Relaxed structures from a DFT study of an adlayer of CH on Ru(10-15)

They can include metastable forms and reference structures, such as a clean host or a free molecule. Learned potentials proposed many of the starting structures, and made any amorphous part.

A slab (C8H8Ru80), relaxed in rev-vdW-DF2 with the first 40 atoms held:
96
Lattice="12.5651 0 0 -1.1695 10.7792 0 0 0 25" pbc="T T F"
Ru 6.883 0.747 6
Ru 6.591 3.442 6
Ru 6.299 6.136 6
Ru 6.006 8.831 6
Ru 0.308 0.034 6.134
Ru 0.016 2.728 6.134
Ru -0.276 5.423 6.134
Ru -0.569 8.118 6.134
Ru 4.544 1.856 6.803
Ru 4.252 4.551 6.803
Ru 3.96 7.246 6.803
Ru 3.667 9.941 6.803
Ru 10.535 1.143 6.937
Ru 10.242 3.838 6.937
Ru 9.95 6.533 6.937
Ru 9.657 9.227 6.937
Ru 2.498 0.271 7.607
Ru 2.205 2.966 7.607
Ru 1.913 5.661 7.607
Ru 1.621 8.355 7.607
Ru 8.196 2.252 7.741
Ru 7.903 4.947 7.741
Ru 7.611 7.642 7.741
Ru 7.318 10.337 7.741
Ru 0.159 1.381 8.411
Ru -0.134 4.075 8.411
Ru -0.426 6.77 8.411
Ru -0.718 9.465 8.411
Ru 6.149 0.667 8.544
Ru 5.857 3.362 8.544
Ru 5.564 6.057 8.544
Ru 5.272 8.752 8.544
Ru 10.385 2.49 9.214
Ru 10.092 5.185 9.214
Ru 9.8 7.88 9.214
Ru 9.508 10.574 9.214
Ru 3.81 1.777 9.348
Ru 3.518 4.471 9.348
Ru 3.225 7.166 9.348
Ru 2.933 9.861 9.348
Ru 8.333 0.905 9.956
Ru 8.043 3.597 10.001
Ru 7.749 6.295 9.956
Ru 7.458 8.987 10.001
Ru 1.767 0.209 10.143
Ru 1.472 2.869 10.139
Ru 1.182 5.599 10.143
Ru 0.888 8.259 10.138
Ru 6.015 2.002 10.811
Ru 5.719 4.724 10.813
Ru 5.43 7.391 10.811
Ru 5.135 10.114 10.813
Ru 11.973 1.297 10.945
Ru 11.718 3.997 10.921
Ru 11.388 6.686 10.945
Ru 11.133 9.386 10.921
Ru 3.898 0.425 11.619
Ru 3.581 3.122 11.628
Ru 3.313 5.814 11.618
Ru 2.996 8.511 11.628
Ru 9.611 2.409 11.753
Ru 9.314 5.093 11.753
Ru 9.027 7.798 11.753
Ru 8.729 10.483 11.753
Ru 1.287 4.235 12.331
Ru 0.702 9.625 12.331
Ru 1.664 1.537 12.393
Ru 1.08 6.926 12.393
Ru 7.296 3.516 12.473
Ru 6.712 8.906 12.473
Ru 7.663 0.825 12.553
Ru 7.078 6.214 12.553
Ru 11.795 2.711 13.167
Ru 11.506 5.265 13.167
Ru 11.21 8.101 13.167
Ru 10.921 10.655 13.167
Ru 5.301 1.889 13.304
Ru 4.992 4.694 13.306
Ru 4.716 7.279 13.304
Ru 4.407 10.083 13.306
C 9.992 3.803 13.351
C 9.408 9.192 13.351
C 3.778 3.135 13.7
C 3.194 8.524 13.7
C 0.502 1.401 14.016
C -0.083 6.791 14.015
C 6.638 0.727 14.293
H 9.46 3.743 14.319
C 6.053 6.116 14.293
H 8.875 9.135 14.32
H 3.071 3.073 14.544
H 2.487 8.462 14.545
H 0.829 1.435 15.071
H 0.245 6.825 15.07
H 7.004 0.764 15.33
H 6.419 6.152 15.33

A slab (C12H12Ru80), relaxed in rev-vdW-DF2 with the first 40 atoms held:
104
Lattice="12.5651 0 0 -1.1695 10.7792 0 0 0 25" pbc="T T F"
Ru 6.883 0.747 6
Ru 6.591 3.442 6
Ru 6.299 6.136 6
Ru 6.006 8.831 6
Ru 0.308 0.034 6.134
Ru 0.016 2.728 6.134
Ru -0.276 5.423 6.134
Ru -0.569 8.118 6.134
Ru 4.544 1.856 6.803
Ru 4.252 4.551 6.803
Ru 3.96 7.246 6.803
Ru 3.667 9.941 6.803
Ru 10.535 1.143 6.937
Ru 10.242 3.838 6.937
Ru 9.95 6.533 6.937
Ru 9.657 9.227 6.937
Ru 2.498 0.271 7.607
Ru 2.205 2.966 7.607
Ru 1.913 5.661 7.607
Ru 1.621 8.355 7.607
Ru 8.196 2.252 7.741
Ru 7.903 4.947 7.741
Ru 7.611 7.642 7.741
Ru 7.318 10.337 7.741
Ru 0.159 1.381 8.411
Ru -0.134 4.075 8.411
Ru -0.426 6.77 8.411
Ru -0.718 9.465 8.411
Ru 6.149 0.667 8.544
Ru 5.857 3.362 8.544
Ru 5.564 6.057 8.544
Ru 5.272 8.752 8.544
Ru 10.385 2.49 9.214
Ru 10.092 5.185 9.214
Ru 9.8 7.88 9.214
Ru 9.508 10.574 9.214
Ru 3.81 1.777 9.348
Ru 3.518 4.471 9.348
Ru 3.225 7.166 9.348
Ru 2.933 9.861 9.348
Ru 8.316 0.898 9.982
Ru 8.03 3.6 9.974
Ru 7.742 6.293 9.952
Ru 7.444 8.987 9.987
Ru 1.772 0.194 10.13
Ru 1.476 2.891 10.124
Ru 1.177 5.587 10.133
Ru 0.892 8.269 10.131
Ru 6.016 2.003 10.831
Ru 5.728 4.716 10.822
Ru 5.434 7.406 10.839
Ru 5.132 10.102 10.821
Ru 11.999 1.3 10.934
Ru 11.712 3.996 10.924
Ru 11.397 6.684 10.947
Ru 11.121 9.393 10.922
Ru 3.321 5.795 11.624
Ru 3.003 8.505 11.64
Ru 3.879 0.42 11.679
Ru 3.577 3.132 11.666
Ru 9.316 5.12 11.717
Ru 9.039 7.77 11.72
Ru 9.655 2.438 11.799
Ru 8.814 10.486 11.785
Ru 1.608 1.543 12.404
Ru 1.34 4.25 12.404
Ru 1.074 6.927 12.395
Ru 0.719 9.613 12.404
Ru 7.315 3.482 12.499
Ru 7.097 6.248 12.541
Ru 7.667 0.902 12.564
Ru 6.814 8.856 12.563
Ru 11.518 5.306 13.228
Ru 11.222 8.069 13.228
C 10.178 1.111 13.287
Ru 5.244 1.959 13.268
Ru 11.804 2.653 13.267
C 9.887 3.921 13.294
Ru 5.077 4.645 13.336
Ru 4.715 7.251 13.335
C 9.325 9.076 13.285
Ru 4.368 9.996 13.345
Ru 10.941 10.73 13.272
C 3.742 3.24 13.74
C 3.144 8.411 13.71
C 4.017 0.442 13.752
C 6.26 10.217 13.936
C 0.586 1.436 14.143
C 0.316 4.136 14.135
C -0.06 6.803 14.095
C -0.281 9.51 14.152
H 9.713 1.054 14.291
H 9.368 3.797 14.267
C 6.048 6.11 14.307
H 8.823 9.084 14.273
H 2.415 8.343 14.532
H 3.267 0.362 14.552
H 3.02 3.164 14.565
H 6.666 10.257 14.962
H 1.111 1.501 15.109
H 0.823 4.208 15.111
H 0.488 6.852 15.051
H 0.23 9.554 15.127
H 6.438 6.178 15.334

A slab (C12H12Ru80), relaxed in rev-vdW-DF2 with the first 40 atoms held:
104
Lattice="12.5651 0 0 -1.1695 10.7792 0 0 0 25" pbc="T T F"
Ru 6.883 0.747 6
Ru 6.591 3.442 6
Ru 6.299 6.136 6
Ru 6.006 8.831 6
Ru 0.308 0.034 6.134
Ru 0.016 2.728 6.134
Ru -0.276 5.423 6.134
Ru -0.569 8.118 6.134
Ru 4.544 1.856 6.803
Ru 4.252 4.551 6.803
Ru 3.96 7.246 6.803
Ru 3.667 9.941 6.803
Ru 10.535 1.143 6.937
Ru 10.242 3.838 6.937
Ru 9.95 6.533 6.937
Ru 9.657 9.227 6.937
Ru 2.498 0.271 7.607
Ru 2.205 2.966 7.607
Ru 1.913 5.661 7.607
Ru 1.621 8.355 7.607
Ru 8.196 2.252 7.741
Ru 7.903 4.947 7.741
Ru 7.611 7.642 7.741
Ru 7.318 10.337 7.741
Ru 0.159 1.381 8.411
Ru -0.134 4.075 8.411
Ru -0.426 6.77 8.411
Ru -0.718 9.465 8.411
Ru 6.149 0.667 8.544
Ru 5.857 3.362 8.544
Ru 5.564 6.057 8.544
Ru 5.272 8.752 8.544
Ru 10.385 2.49 9.214
Ru 10.092 5.185 9.214
Ru 9.8 7.88 9.214
Ru 9.508 10.574 9.214
Ru 3.81 1.777 9.348
Ru 3.518 4.471 9.348
Ru 3.225 7.166 9.348
Ru 2.933 9.861 9.348
Ru 8.039 3.596 9.948
Ru 7.456 8.992 9.947
Ru 8.327 0.906 9.957
Ru 7.733 6.29 9.977
Ru 1.754 0.196 10.134
Ru 1.462 2.88 10.128
Ru 1.168 5.581 10.127
Ru 0.877 8.272 10.128
Ru 6.018 2.019 10.807
Ru 5.729 4.7 10.816
Ru 5.428 7.425 10.831
Ru 5.153 10.098 10.811
Ru 11.965 1.294 10.947
Ru 11.701 3.999 10.924
Ru 11.406 6.694 10.938
Ru 11.08 9.38 10.899
Ru 3.588 3.1 11.618
Ru 3.27 5.818 11.625
Ru 3.902 0.416 11.662
Ru 9.605 2.39 11.722
Ru 3.022 8.516 11.657
Ru 8.734 10.511 11.717
Ru 9.358 5.107 11.806
Ru 9.067 7.79 11.807
Ru 1.655 1.562 12.39
Ru 1.347 4.222 12.403
Ru 1.035 6.914 12.403
Ru 0.772 9.629 12.416
Ru 7.596 0.837 12.531
Ru 7.004 6.217 12.488
Ru 7.337 3.524 12.594
Ru 6.769 8.911 12.568
Ru 11.799 2.673 13.222
Ru 10.948 10.69 13.22
Ru 5.427 1.969 13.346
C 9.887 3.691 13.288
Ru 4.955 4.539 13.276
Ru 11.516 5.34 13.272
C 9.607 6.491 13.311
Ru 4.726 7.357 13.329
Ru 11.229 8.038 13.267
C 9.299 9.296 13.284
C 2.575 9.832 13.305
Ru 4.601 10.025 13.441
C 3.523 5.829 13.74
C 0.542 1.43 14.081
C 0.311 4.114 14.128
C 0.022 6.817 14.134
C -0.272 9.511 14.146
C 6.294 3.531 14.346
H 9.418 3.703 14.292
H 9.101 6.438 14.297
H 8.838 9.192 14.285
C 6.685 0.768 14.369
C 5.839 8.668 14.35
H 2.492 9.83 14.418
H 2.811 5.77 14.579
H 1.083 1.496 15.039
H 0.829 4.148 15.1
H 0.544 6.877 15.103
H 0.192 9.572 15.143
H 7.183 0.869 15.345
H 6.727 3.586 15.356
H 6.287 8.679 15.355

A slab (C12H12Ru80), relaxed in rev-vdW-DF2 with the first 40 atoms held:
104
Lattice="12.5651 0 0 -1.1695 10.7792 0 0 0 25" pbc="T T F"
Ru 6.883 0.747 6
Ru 6.591 3.442 6
Ru 6.299 6.136 6
Ru 6.006 8.831 6
Ru 0.308 0.034 6.134
Ru 0.016 2.728 6.134
Ru -0.276 5.423 6.134
Ru -0.569 8.118 6.134
Ru 4.544 1.856 6.803
Ru 4.252 4.551 6.803
Ru 3.96 7.246 6.803
Ru 3.667 9.941 6.803
Ru 10.535 1.143 6.937
Ru 10.242 3.838 6.937
Ru 9.95 6.533 6.937
Ru 9.657 9.227 6.937
Ru 2.498 0.271 7.607
Ru 2.205 2.966 7.607
Ru 1.913 5.661 7.607
Ru 1.621 8.355 7.607
Ru 8.196 2.252 7.741
Ru 7.903 4.947 7.741
Ru 7.611 7.642 7.741
Ru 7.318 10.337 7.741
Ru 0.159 1.381 8.411
Ru -0.134 4.075 8.411
Ru -0.426 6.77 8.411
Ru -0.718 9.465 8.411
Ru 6.149 0.667 8.544
Ru 5.857 3.362 8.544
Ru 5.564 6.057 8.544
Ru 5.272 8.752 8.544
Ru 10.385 2.49 9.214
Ru 10.092 5.185 9.214
Ru 9.8 7.88 9.214
Ru 9.508 10.574 9.214
Ru 3.81 1.777 9.348
Ru 3.518 4.471 9.348
Ru 3.225 7.166 9.348
Ru 2.933 9.861 9.348
Ru 8.317 0.898 9.982
Ru 8.036 3.599 9.958
Ru 7.739 6.3 9.956
Ru 7.44 8.986 9.989
Ru 1.767 0.196 10.139
Ru 1.461 2.886 10.131
Ru 1.176 5.583 10.142
Ru 0.884 8.273 10.128
Ru 6.016 2.012 10.821
Ru 5.752 4.719 10.814
Ru 5.446 7.4 10.845
Ru 5.126 10.095 10.828
Ru 12 1.302 10.937
Ru 11.704 3.999 10.932
Ru 11.416 6.684 10.936
Ru 11.119 9.384 10.938
Ru 3.581 3.139 11.611
Ru 3.334 5.783 11.628
Ru 3 8.512 11.622
Ru 3.896 0.428 11.674
Ru 9.662 2.419 11.801
Ru 9.368 5.104 11.796
Ru 9.078 7.797 11.796
Ru 8.805 10.501 11.796
Ru 1.667 1.561 12.405
Ru 1.404 4.241 12.397
Ru 1.093 6.923 12.405
Ru 0.746 9.619 12.399
Ru 7.32 3.486 12.479
Ru 7.627 0.904 12.553
Ru 7.027 6.197 12.61
Ru 6.792 8.871 12.571
Ru 5.223 2.03 13.246
C 10.194 1.112 13.3
Ru 11.821 2.651 13.262
C 9.909 3.807 13.302
Ru 5.074 4.601 13.269
Ru 11.53 5.335 13.262
C 9.59 6.49 13.298
Ru 4.676 7.274 13.347
Ru 11.231 8.031 13.266
C 9.306 9.186 13.3
Ru 4.349 9.988 13.345
Ru 10.949 10.732 13.267
C 3.087 8.437 13.694
C 4.047 0.519 13.767
C 6.228 10.231 13.944
C 0.617 1.439 14.125
C 0.346 4.129 14.113
C 0.028 6.808 14.124
C -0.275 9.51 14.14
H 9.73 1.061 14.302
H 9.398 3.755 14.284
C 5.921 6.074 14.341
H 9.123 6.436 14.3
H 8.839 9.133 14.301
H 2.37 8.385 14.527
H 3.325 0.423 14.593
H 6.645 10.278 14.965
H 1.149 1.509 15.087
H 0.87 4.183 15.08
H 0.558 6.857 15.089
H 0.242 9.563 15.111
H 6.236 6.12 15.396

A slab (C12H12Ru80), relaxed in rev-vdW-DF2 with the first 40 atoms held:
104
Lattice="12.5651 0 0 -1.1695 10.7792 0 0 0 25" pbc="T T F"
Ru 6.883 0.747 6
Ru 6.591 3.442 6
Ru 6.299 6.136 6
Ru 6.006 8.831 6
Ru 0.308 0.034 6.134
Ru 0.016 2.728 6.134
Ru -0.276 5.423 6.134
Ru -0.569 8.118 6.134
Ru 4.544 1.856 6.803
Ru 4.252 4.551 6.803
Ru 3.96 7.246 6.803
Ru 3.667 9.941 6.803
Ru 10.535 1.143 6.937
Ru 10.242 3.838 6.937
Ru 9.95 6.533 6.937
Ru 9.657 9.227 6.937
Ru 2.498 0.271 7.607
Ru 2.205 2.966 7.607
Ru 1.913 5.661 7.607
Ru 1.621 8.355 7.607
Ru 8.196 2.252 7.741
Ru 7.903 4.947 7.741
Ru 7.611 7.642 7.741
Ru 7.318 10.337 7.741
Ru 0.159 1.381 8.411
Ru -0.134 4.075 8.411
Ru -0.426 6.77 8.411
Ru -0.718 9.465 8.411
Ru 6.149 0.667 8.544
Ru 5.857 3.362 8.544
Ru 5.564 6.057 8.544
Ru 5.272 8.752 8.544
Ru 10.385 2.49 9.214
Ru 10.092 5.185 9.214
Ru 9.8 7.88 9.214
Ru 9.508 10.574 9.214
Ru 3.81 1.777 9.348
Ru 3.518 4.471 9.348
Ru 3.225 7.166 9.348
Ru 2.933 9.861 9.348
Ru 7.452 8.988 9.945
Ru 8.331 0.908 9.952
Ru 8.037 3.6 9.954
Ru 7.741 6.29 9.984
Ru 1.754 0.194 10.132
Ru 1.462 2.888 10.132
Ru 1.169 5.579 10.128
Ru 0.878 8.271 10.127
Ru 6.018 2.006 10.809
Ru 5.708 4.702 10.809
Ru 5.425 7.426 10.832
Ru 5.174 10.105 10.819
Ru 11.993 1.292 10.922
Ru 11.411 6.699 10.922
Ru 11.077 9.384 10.908
Ru 11.677 3.989 10.951
Ru 3.592 3.091 11.62
Ru 3.273 5.822 11.616
Ru 3.902 0.419 11.668
Ru 9.605 2.431 11.722
Ru 9.314 5.093 11.729
Ru 3.02 8.519 11.656
Ru 9.07 7.759 11.808
Ru 8.778 10.511 11.793
Ru 1.644 1.563 12.403
Ru 1.368 4.229 12.39
Ru 1.026 6.912 12.404
Ru 0.775 9.625 12.408
Ru 7.321 3.518 12.542
Ru 6.998 6.2 12.483
Ru 7.616 0.852 12.581
Ru 6.765 8.901 12.57
Ru 11.812 2.605 13.226
Ru 11.518 5.377 13.231
C 10.168 1.214 13.286
Ru 5.429 1.981 13.345
Ru 4.954 4.554 13.28
C 9.632 6.38 13.312
Ru 4.718 7.353 13.329
Ru 11.231 8.035 13.265
C 9.292 9.183 13.282
C 2.576 9.83 13.301
Ru 10.946 10.727 13.258
Ru 4.601 10.024 13.441
C 3.5 5.827 13.732
C 0.628 1.436 14.124
C 0.238 4.106 14.088
C 0.032 6.82 14.141
C -0.28 9.511 14.141
H 9.702 1.089 14.282
C 6.318 3.554 14.325
H 9.112 6.394 14.289
H 8.844 9.152 14.294
C 6.661 0.768 14.386
C 5.826 8.664 14.354
H 2.499 9.825 14.415
H 2.792 5.767 14.572
H 0.79 4.157 15.041
H 1.135 1.507 15.1
H 0.539 6.871 15.118
H 0.195 9.56 15.133
H 6.768 3.619 15.327
H 7.141 0.866 15.372
H 6.273 8.672 15.36

A slab (C16H16Ru80), relaxed in rev-vdW-DF2 with the first 40 atoms held:
112
Lattice="12.5651 0 0 -1.1695 10.7792 0 0 0 25" pbc="T T F"
Ru 6.883 0.747 6
Ru 6.591 3.442 6
Ru 6.299 6.136 6
Ru 6.006 8.831 6
Ru 0.308 0.034 6.134
Ru 0.016 2.728 6.134
Ru -0.276 5.423 6.134
Ru -0.569 8.118 6.134
Ru 4.544 1.856 6.803
Ru 4.252 4.551 6.803
Ru 3.96 7.246 6.803
Ru 3.667 9.941 6.803
Ru 10.535 1.143 6.937
Ru 10.242 3.838 6.937
Ru 9.95 6.533 6.937
Ru 9.657 9.227 6.937
Ru 2.498 0.271 7.607
Ru 2.205 2.966 7.607
Ru 1.913 5.661 7.607
Ru 1.621 8.355 7.607
Ru 8.196 2.252 7.741
Ru 7.903 4.947 7.741
Ru 7.611 7.642 7.741
Ru 7.318 10.337 7.741
Ru 0.159 1.381 8.411
Ru -0.134 4.075 8.411
Ru -0.426 6.77 8.411
Ru -0.718 9.465 8.411
Ru 6.149 0.667 8.544
Ru 5.857 3.362 8.544
Ru 5.564 6.057 8.544
Ru 5.272 8.752 8.544
Ru 10.385 2.49 9.214
Ru 10.092 5.185 9.214
Ru 9.8 7.88 9.214
Ru 9.508 10.574 9.214
Ru 3.81 1.777 9.348
Ru 3.518 4.471 9.348
Ru 3.225 7.166 9.348
Ru 2.933 9.861 9.348
Ru 8.341 0.905 9.946
Ru 8.049 3.6 9.946
Ru 7.757 6.295 9.946
Ru 7.464 8.989 9.946
Ru 1.768 0.192 10.133
Ru 1.476 2.887 10.133
Ru 1.183 5.582 10.133
Ru 0.891 8.277 10.133
Ru 6.014 2.015 10.822
Ru 5.722 4.71 10.822
Ru 5.429 7.405 10.822
Ru 5.137 10.1 10.822
Ru 11.959 1.296 10.897
Ru 11.667 3.991 10.898
Ru 11.374 6.686 10.898
Ru 11.082 9.381 10.898
Ru 3.912 0.424 11.764
Ru 9.679 2.413 11.79
Ru 3.619 3.119 11.764
Ru 9.387 5.108 11.79
Ru 3.327 5.814 11.764
Ru 9.094 7.803 11.789
Ru 3.034 8.508 11.764
Ru 8.802 10.498 11.789
Ru 1.633 1.54 12.432
Ru 1.341 4.234 12.432
Ru 1.048 6.929 12.432
Ru 0.756 9.624 12.432
Ru 7.603 0.825 12.522
Ru 7.311 3.52 12.521
Ru 7.019 6.215 12.522
Ru 6.727 8.909 12.522
C 10.186 1.105 13.287
C 3.479 1.741 13.294
Ru 11.826 2.644 13.26
C 9.896 3.8 13.288
C 3.187 4.436 13.294
Ru 11.534 5.339 13.26
C 9.601 6.494 13.287
C 2.894 7.13 13.294
Ru 11.241 8.034 13.26
C 9.31 9.189 13.287
C 2.602 9.826 13.294
Ru 10.949 10.728 13.26
Ru 5.55 1.966 13.515
Ru 5.258 4.661 13.514
Ru 4.965 7.356 13.514
Ru 4.673 10.05 13.514
C 0.594 1.425 14.16
C 0.301 4.12 14.16
C 0.009 6.815 14.16
C -0.284 9.509 14.16
H 9.735 1.056 14.293
H 9.444 3.75 14.294
H 9.15 6.445 14.293
H 8.858 9.14 14.293
C 6.837 0.743 14.424
H 3.401 1.732 14.407
C 6.545 3.437 14.424
H 3.108 4.428 14.407
C 6.252 6.132 14.424
H 2.816 7.122 14.407
C 5.96 8.827 14.424
H 2.523 9.818 14.407
H 1.046 1.474 15.162
H 0.754 4.168 15.162
H 0.462 6.863 15.162
H 0.169 9.557 15.162
H 7.412 0.805 15.36
H 7.119 3.5 15.361
H 6.827 6.194 15.36
H 6.535 8.89 15.36

A slab (C16H16Ru80), relaxed in rev-vdW-DF2 with the first 40 atoms held:
112
Lattice="12.5651 0 0 -1.1695 10.7792 0 0 0 25" pbc="T T F"
Ru 6.883 0.747 6
Ru 6.591 3.442 6
Ru 6.299 6.136 6
Ru 6.006 8.831 6
Ru 0.308 0.034 6.134
Ru 0.016 2.728 6.134
Ru -0.276 5.423 6.134
Ru -0.569 8.118 6.134
Ru 4.544 1.856 6.803
Ru 4.252 4.551 6.803
Ru 3.96 7.246 6.803
Ru 3.667 9.941 6.803
Ru 10.535 1.143 6.937
Ru 10.242 3.838 6.937
Ru 9.95 6.533 6.937
Ru 9.657 9.227 6.937
Ru 2.498 0.271 7.607
Ru 2.205 2.966 7.607
Ru 1.913 5.661 7.607
Ru 1.621 8.355 7.607
Ru 8.196 2.252 7.741
Ru 7.903 4.947 7.741
Ru 7.611 7.642 7.741
Ru 7.318 10.337 7.741
Ru 0.159 1.381 8.411
Ru -0.134 4.075 8.411
Ru -0.426 6.77 8.411
Ru -0.718 9.465 8.411
Ru 6.149 0.667 8.544
Ru 5.857 3.362 8.544
Ru 5.564 6.057 8.544
Ru 5.272 8.752 8.544
Ru 10.385 2.49 9.214
Ru 10.092 5.185 9.214
Ru 9.8 7.88 9.214
Ru 9.508 10.574 9.214
Ru 3.81 1.777 9.348
Ru 3.518 4.471 9.348
Ru 3.225 7.166 9.348
Ru 2.933 9.861 9.348
Ru 8.348 0.905 9.971
Ru 8.039 3.599 9.951
Ru 7.763 6.295 9.97
Ru 7.454 8.989 9.951
Ru 1.766 0.186 10.126
Ru 1.476 2.893 10.127
Ru 1.182 5.576 10.126
Ru 0.891 8.282 10.127
Ru 6.001 2.01 10.809
Ru 5.709 4.714 10.808
Ru 5.416 7.4 10.809
Ru 5.124 10.103 10.808
Ru 11.947 1.296 10.894
Ru 11.671 3.991 10.902
Ru 11.363 6.686 10.894
Ru 11.087 9.381 10.902
Ru 3.917 0.426 11.746
Ru 3.332 5.816 11.746
Ru 9.666 2.396 11.803
Ru 3.63 3.12 11.751
Ru 9.37 5.122 11.802
Ru 9.081 7.786 11.803
Ru 3.045 8.509 11.751
Ru 8.786 10.512 11.802
Ru 1.624 1.539 12.444
Ru 1.35 4.236 12.408
Ru 1.039 6.928 12.444
Ru 0.765 9.625 12.407
Ru 7.558 0.82 12.518
Ru 6.974 6.21 12.518
Ru 7.286 3.516 12.565
Ru 6.702 8.906 12.565
Ru 11.888 2.619 13.236
C 9.158 3.72 13.249
Ru 11.589 5.379 13.235
Ru 11.304 8.008 13.236
C 8.574 9.11 13.249
Ru 11.004 10.769 13.235
C 10.3 1.117 13.312
C 3.461 1.739 13.28
C 3.177 4.435 13.284
C 9.716 6.507 13.312
C 2.876 7.129 13.28
C 2.592 9.825 13.284
Ru 5.522 1.96 13.517
Ru 5.232 4.661 13.521
Ru 4.937 7.349 13.517
Ru 4.647 10.051 13.521
C 0.284 4.119 14.144
C -0.301 9.509 14.144
C 0.642 1.431 14.194
C 0.057 6.821 14.194
H 9.817 1.065 14.304
H 9.397 3.746 14.322
H 9.233 6.454 14.305
H 8.813 9.136 14.322
C 6.83 0.743 14.424
H 3.422 1.734 14.399
H 3.095 4.428 14.398
C 6.246 6.132 14.424
H 2.837 7.123 14.398
H 2.511 9.817 14.398
C 6.498 3.431 14.454
C 5.913 8.821 14.454
H 0.758 4.171 15.136
H 0.174 9.56 15.136
H 1.103 1.481 15.193
H 0.517 6.87 15.193
H 7.397 0.805 15.365
H 7.049 3.49 15.404
H 6.813 6.195 15.364
H 6.464 8.88 15.404

A slab (C16H16Ru80), relaxed in rev-vdW-DF2 with the first 40 atoms held:
112
Lattice="12.5651 0 0 -1.1695 10.7792 0 0 0 25" pbc="T T F"
Ru 6.883 0.747 6
Ru 6.591 3.442 6
Ru 6.299 6.136 6
Ru 6.006 8.831 6
Ru 0.308 0.034 6.134
Ru 0.016 2.728 6.134
Ru -0.276 5.423 6.134
Ru -0.569 8.118 6.134
Ru 4.544 1.856 6.803
Ru 4.252 4.551 6.803
Ru 3.96 7.246 6.803
Ru 3.667 9.941 6.803
Ru 10.535 1.143 6.937
Ru 10.242 3.838 6.937
Ru 9.95 6.533 6.937
Ru 9.657 9.227 6.937
Ru 2.498 0.271 7.607
Ru 2.205 2.966 7.607
Ru 1.913 5.661 7.607
Ru 1.621 8.355 7.607
Ru 8.196 2.252 7.741
Ru 7.903 4.947 7.741
Ru 7.611 7.642 7.741
Ru 7.318 10.337 7.741
Ru 0.159 1.381 8.411
Ru -0.134 4.075 8.411
Ru -0.426 6.77 8.411
Ru -0.718 9.465 8.411
Ru 6.149 0.667 8.544
Ru 5.857 3.362 8.544
Ru 5.564 6.057 8.544
Ru 5.272 8.752 8.544
Ru 10.385 2.49 9.214
Ru 10.092 5.185 9.214
Ru 9.8 7.88 9.214
Ru 9.508 10.574 9.214
Ru 3.81 1.777 9.348
Ru 3.518 4.471 9.348
Ru 3.225 7.166 9.348
Ru 2.933 9.861 9.348
Ru 8.341 0.905 9.949
Ru 7.748 6.294 9.948
Ru 8.052 3.607 9.956
Ru 7.47 8.982 9.956
Ru 1.77 0.194 10.131
Ru 1.477 2.885 10.13
Ru 1.181 5.587 10.129
Ru 0.889 8.271 10.129
Ru 6.013 2.01 10.814
Ru 5.712 4.696 10.814
Ru 5.416 7.417 10.813
Ru 5.132 10.106 10.816
Ru 11.959 1.296 10.899
Ru 11.66 3.987 10.895
Ru 11.38 6.686 10.901
Ru 11.074 9.385 10.895
Ru 3.915 0.426 11.755
Ru 9.676 2.423 11.805
Ru 3.622 3.119 11.753
Ru 9.376 5.099 11.79
Ru 3.335 5.812 11.757
Ru 9.082 7.81 11.79
Ru 3.036 8.51 11.754
Ru 8.801 10.488 11.805
Ru 1.639 1.54 12.429
Ru 1.336 4.234 12.435
Ru 1.054 6.93 12.408
Ru 0.75 9.624 12.437
Ru 7.592 0.823 12.523
Ru 7.292 3.492 12.519
Ru 6.7 8.933 12.518
Ru 7 6.212 12.559
Ru 11.591 5.308 13.234
C 8.863 6.415 13.24
Ru 11.29 8.077 13.233
C 10.192 1.105 13.295
C 3.476 1.741 13.288
Ru 11.838 2.641 13.264
C 9.961 3.846 13.303
C 3.175 4.432 13.287
C 2.887 7.13 13.289
C 9.386 9.158 13.304
C 2.592 9.826 13.285
Ru 10.96 10.735 13.265
Ru 5.541 1.963 13.52
Ru 5.24 4.653 13.512
Ru 4.947 7.36 13.514
Ru 4.661 10.051 13.517
C -0.023 6.812 14.144
C 0.609 1.428 14.162
C 0.33 4.108 14.176
C -0.258 9.528 14.178
H 9.744 1.057 14.303
H 9.486 3.779 14.298
H 9.113 6.442 14.311
H 8.906 9.121 14.298
C 6.821 0.74 14.432
H 3.406 1.733 14.403
C 6.544 3.433 14.422
H 3.116 4.427 14.403
C 6.216 6.128 14.444
H 2.797 7.122 14.401
C 5.957 8.832 14.421
H 2.533 9.819 14.401
H 0.453 6.864 15.136
H 1.065 1.477 15.163
H 0.791 4.149 15.175
H 0.2 9.584 15.177
H 7.402 0.802 15.365
H 7.115 3.501 15.36
H 6.768 6.188 15.394
H 6.53 8.89 15.359
